Relaxed structures: Cmcm YGe(010) on Fd-3m C(111)

2 cells of YGe(010) on 6 of C(111), with [100] along [1-21]; the film is strained by +1.9% and −4.2% in the plane and +0.5% along its normal. The learned potential PET-MAD placed the film on the substrate, for up to three pairs of terminations. DFT then relaxed up to 6 Å on each side of the interface, with the rest of the substrate held and the rest of the film rigid, and the same atoms of each slab alone.

The interface (84 C, 12 Ge, 6 H and 12 Y atoms), relaxed in r2SCAN+rVV10:
114
Lattice="0 4.3586 0 -7.5494 0 0 0 0 43.2" pbc="T T F"
H -6.289 0.726 6.719
H -3.773 0.726 6.719
H -1.257 0.726 6.719
H -7.548 2.905 6.719
H -5.031 2.905 6.719
H -2.515 2.905 6.719
C -6.291 0.726 7.819
C -3.774 0.726 7.819
C -1.258 0.726 7.819
C -5.032 2.905 7.819
C -2.516 2.905 7.819
C 0 2.905 7.819
C -5.032 1.452 8.303
C -2.516 1.452 8.303
C 0.001 1.452 8.303
C -6.29 3.631 8.303
C -3.774 3.631 8.303
C -1.258 3.631 8.303
C -5.033 1.452 9.845
C -2.516 1.452 9.845
C 0 1.452 9.845
C -6.291 3.632 9.845
C -3.775 3.632 9.845
C -1.258 3.632 9.845
C -5.033 0 10.358
C -2.516 0 10.358
C 0 0 10.358
C -6.291 2.179 10.358
C -3.774 2.179 10.358
C -1.258 2.179 10.358
C -5.033 0 11.895
C -2.517 0 11.895
C 0 0 11.895
C -6.291 2.179 11.895
C -3.775 2.179 11.895
C -1.258 2.179 11.895
C -6.291 0.726 12.409
C -3.775 0.726 12.409
C -1.258 0.726 12.409
C -5.033 2.906 12.409
C -2.517 2.906 12.409
C 0 2.906 12.409
C -6.291 0.726 13.95
C -3.775 0.726 13.95
C -1.258 0.726 13.95
C -5.033 2.906 13.95
C -2.517 2.906 13.95
C 0 2.906 13.95
C -5.033 1.453 14.463
C -2.517 1.453 14.463
C 0 1.453 14.463
C -6.291 3.632 14.463
C -3.775 3.632 14.463
C -1.258 3.632 14.463
C -5.033 1.453 16.005
C -2.517 1.453 16.005
C 0 1.453 16.005
C -6.291 3.632 16.005
C -3.775 3.632 16.005
C -1.258 3.632 16.005
C -5.033 0 16.518
C -2.517 0 16.518
C 0 0 16.518
C -6.291 2.179 16.518
C -3.775 2.179 16.518
C -1.258 2.179 16.518
C -5.035 0.001 18.055
C -2.514 0.002 18.055
C -6.292 2.181 18.07
C -3.774 2.185 18.053
C -1.256 2.182 18.07
C 0 4.358 18.075
C -3.775 0.73 18.537
C -6.288 0.732 18.576
C -1.262 0.732 18.576
C -5.031 2.906 18.569
C -2.517 2.907 18.569
C 0 2.903 18.588
C -3.775 0.732 20.045
C -6.288 0.719 20.141
C -1.266 0.716 20.142
C -5.034 2.912 20.169
C -2.519 2.913 20.169
C -0.001 2.911 20.182
C -5.013 1.436 20.606
C -2.537 1.438 20.606
C -0.003 1.431 20.646
C -6.298 3.645 20.629
C -1.253 3.643 20.63
C -3.777 3.663 20.612
Ge -3.774 0.77 22.352
Ge 0.001 0.641 22.599
Y -5.607 2.851 22.823
Y -1.94 2.85 22.823
Y -7.548 0.742 25.335
Y -3.773 0.758 25.282
Ge -5.656 2.936 25.931
Ge -1.89 2.936 25.931
Ge -7.547 2.927 27.712
Ge -3.773 2.927 27.712
Y -5.66 0.748 28.298
Y -1.886 0.748 28.298
Y -7.548 2.926 30.685
Y -3.773 2.926 30.685
Ge -5.66 0.747 31.272
Ge -1.886 0.747 31.272
Ge -7.548 0.748 33.05
Ge -3.773 0.748 33.05
Y -5.661 2.925 33.663
Y -1.886 2.925 33.663
Y -3.778 0.746 36.246
Y -0.004 0.746 36.246
Ge -5.666 2.925 36.506
Ge -1.891 2.925 36.506

The slab of Fd-3m C(111) alone (84 C and 6 H atoms), relaxed in r2SCAN+rVV10:
90
Lattice="0 4.3586 0 -7.5494 0 0 0 0 28" pbc="T T F"
H -6.289 0.726 7.023
H -3.773 0.726 7.023
H -1.257 0.726 7.023
H -7.548 2.905 7.023
H -5.031 2.905 7.023
H -2.515 2.905 7.023
C -6.291 0.726 8.123
C -3.774 0.726 8.123
C -1.258 0.726 8.123
C -5.032 2.905 8.123
C -2.516 2.905 8.123
C 0 2.905 8.123
C -5.032 1.452 8.607
C -2.516 1.452 8.607
C 0.001 1.452 8.607
C -6.29 3.631 8.607
C -3.774 3.631 8.607
C -1.258 3.631 8.607
C -5.033 1.452 10.149
C -2.516 1.452 10.149
C 0 1.452 10.149
C -6.291 3.632 10.149
C -3.775 3.632 10.149
C -1.258 3.632 10.149
C -5.033 0 10.662
C -2.516 0 10.662
C 0 0 10.662
C -6.291 2.179 10.662
C -3.774 2.179 10.662
C -1.258 2.179 10.662
C -5.033 0 12.199
C -2.517 0 12.199
C 0 0 12.199
C -6.291 2.179 12.199
C -3.775 2.179 12.199
C -1.258 2.179 12.199
C -6.291 0.726 12.713
C -3.775 0.726 12.713
C -1.258 0.726 12.713
C -5.033 2.906 12.713
C -2.517 2.906 12.713
C 0 2.906 12.713
C -6.291 0.726 14.254
C -3.775 0.726 14.254
C -1.258 0.726 14.254
C -5.033 2.906 14.254
C -2.517 2.906 14.254
C 0 2.906 14.254
C -5.033 1.453 14.768
C -2.517 1.453 14.768
C 0 1.453 14.768
C -6.291 3.632 14.768
C -3.775 3.632 14.768
C -1.258 3.632 14.768
C -5.033 1.453 16.309
C -2.517 1.453 16.309
C 0 1.453 16.309
C -6.291 3.632 16.309
C -3.775 3.632 16.309
C -1.258 3.632 16.309
C -5.033 0 16.823
C -2.517 0 16.823
C 0 0 16.823
C -6.291 2.179 16.823
C -3.775 2.179 16.823
C -1.258 2.179 16.823
C -6.288 2.175 18.379
C -3.771 2.174 18.38
C -1.255 2.174 18.379
C -5.028 4.352 18.379
C -2.514 4.355 18.379
C 0 4.354 18.379
C -6.288 0.72 18.858
C -3.772 0.722 18.865
C -1.257 0.722 18.862
C -7.547 2.901 18.862
C -5.03 2.9 18.862
C -2.513 2.901 18.861
C -6.285 0.717 20.548
C -2.511 2.896 20.55
C -3.769 0.717 20.553
C -1.252 0.717 20.552
C -7.544 2.896 20.551
C -5.027 2.896 20.551
C -7.543 1.443 20.819
C -5.027 1.443 20.819
C -2.51 1.444 20.819
C -6.285 3.623 20.818
C -3.769 3.623 20.819
C -1.252 3.622 20.818

The strained slab of Cmcm YGe(010) alone (12 Ge and 12 Y atoms), relaxed in r2SCAN+rVV10:
24
Lattice="0 4.3586 0 -7.5494 0 0 0 0 28" pbc="T T F"
Ge -3.775 0.546 6.993
Ge 0 0.546 6.993
Y -5.662 2.725 7.203
Y -1.888 2.725 7.201
Y -3.775 0.545 9.805
Y -0.001 0.545 9.805
Ge -5.662 2.725 10.452
Ge -1.888 2.725 10.452
Ge -3.775 2.725 12.223
Ge 0 2.725 12.223
Y -5.663 0.545 12.809
Y -1.888 0.545 12.809
Y -3.776 2.724 15.196
Y -0.001 2.724 15.196
Ge -5.663 0.545 15.783
Ge -1.888 0.545 15.783
Ge -3.776 0.546 17.561
Ge -0.001 0.546 17.561
Y -5.664 2.723 18.174
Y -1.889 2.723 18.174
Y -3.781 0.544 20.757
Y -0.006 0.544 20.757
Ge -5.668 2.723 21.017
Ge -1.893 2.723 21.017

The interface (84 C, 12 Ge, 6 H and 12 Y atoms), relaxed in r2SCAN+rVV10:
114
Lattice="0 4.3586 0 -7.5494 0 0 0 0 43.2" pbc="T T F"
H -6.289 0.726 6.737
H -3.773 0.726 6.737
H -1.257 0.726 6.737
H -7.548 2.905 6.737
H -5.031 2.905 6.737
H -2.515 2.905 6.737
C -6.291 0.726 7.837
C -3.774 0.726 7.837
C -1.258 0.726 7.837
C -5.032 2.905 7.837
C -2.516 2.905 7.837
C 0 2.905 7.837
C -5.032 1.452 8.321
C -2.516 1.452 8.321
C 0.001 1.452 8.321
C -6.29 3.631 8.321
C -3.774 3.631 8.321
C -1.258 3.631 8.321
C -5.033 1.452 9.863
C -2.516 1.452 9.863
C 0 1.452 9.863
C -6.291 3.632 9.863
C -3.775 3.632 9.863
C -1.258 3.632 9.863
C -5.033 0 10.376
C -2.516 0 10.376
C 0 0 10.376
C -6.291 2.179 10.376
C -3.774 2.179 10.376
C -1.258 2.179 10.376
C -5.033 0 11.913
C -2.517 0 11.913
C 0 0 11.913
C -6.291 2.179 11.913
C -3.775 2.179 11.913
C -1.258 2.179 11.913
C -6.291 0.726 12.427
C -3.775 0.726 12.427
C -1.258 0.726 12.427
C -5.033 2.906 12.427
C -2.517 2.906 12.427
C 0 2.906 12.427
C -6.291 0.726 13.968
C -3.775 0.726 13.968
C -1.258 0.726 13.968
C -5.033 2.906 13.968
C -2.517 2.906 13.968
C 0 2.906 13.968
C -5.033 1.453 14.482
C -2.517 1.453 14.482
C 0 1.453 14.482
C -6.291 3.632 14.482
C -3.775 3.632 14.482
C -1.258 3.632 14.482
C -5.033 1.453 16.023
C -2.517 1.453 16.023
C 0 1.453 16.023
C -6.291 3.632 16.023
C -3.775 3.632 16.023
C -1.258 3.632 16.023
C -5.033 0 16.536
C -2.517 0 16.536
C 0 0 16.536
C -6.291 2.179 16.536
C -3.775 2.179 16.536
C -1.258 2.179 16.536
C -5.033 0.003 18.096
C -2.521 0.002 18.095
C 0 0.002 18.082
C -6.293 2.179 18.08
C -3.775 2.177 18.093
C -1.256 2.181 18.08
C -6.297 0.732 18.577
C -3.776 0.727 18.604
C -1.256 0.732 18.571
C -5.033 2.903 18.58
C -2.517 2.903 18.58
C 0 2.906 18.563
C -6.295 0.731 20.201
C -3.773 0.723 20.242
C -1.258 0.731 20.196
C -5.028 2.902 20.165
C -2.52 2.907 20.165
C -0.001 2.915 20.159
C -0.002 1.463 20.54
C -5.041 1.447 20.634
C -2.508 1.451 20.633
C -6.301 3.645 20.578
C -1.248 3.648 20.58
C -3.775 3.617 20.664
Y -5.508 2.87 22.61
Y -2.038 2.869 22.61
Ge -7.548 0.657 23.521
Ge -3.773 0.716 23.655
Ge -5.679 0.732 25.321
Ge -1.867 0.732 25.321
Y -7.547 2.895 25.854
Y -3.773 2.898 25.888
Y -5.66 0.722 28.261
Y -1.885 0.722 28.261
Ge -7.547 2.901 28.848
Ge -3.772 2.901 28.848
Ge -5.659 2.901 30.656
Ge -1.885 2.901 30.656
Y -7.547 0.722 31.242
Y -3.772 0.722 31.242
Y -5.662 2.902 33.606
Y -1.888 2.902 33.606
Ge -3.778 0.723 34.216
Ge -0.003 0.723 34.216
Ge -5.666 0.728 36.041
Ge -1.891 0.728 36.041
Y -3.779 2.909 36.499
Y -0.005 2.909 36.499

The strained slab of Cmcm YGe(010) alone (12 Ge and 12 Y atoms), relaxed in r2SCAN+rVV10:
24
Lattice="0 4.3586 0 -7.5494 0 0 0 0 26.88" pbc="T T F"
Y -5.667 3.185 6.688
Y -1.892 3.185 6.687
Ge -3.78 1.006 7.122
Ge -0.005 1.006 7.122
Ge -5.667 1.005 8.98
Ge -1.892 1.005 8.98
Y -3.779 3.184 9.552
Y -0.004 3.185 9.552
Y -5.665 1.004 11.951
Y -1.89 1.004 11.951
Ge -3.777 3.183 12.538
Ge -0.002 3.183 12.538
Ge -5.664 3.184 14.346
Ge -1.889 3.184 14.346
Y -3.777 1.004 14.932
Y -0.002 1.004 14.932
Y -5.667 3.184 17.297
Y -1.893 3.184 17.297
Ge -3.783 1.006 17.906
Ge -0.008 1.006 17.906
Ge -5.67 1.01 19.731
Ge -1.896 1.01 19.731
Y -3.784 3.192 20.19
Y -0.01 3.192 20.19
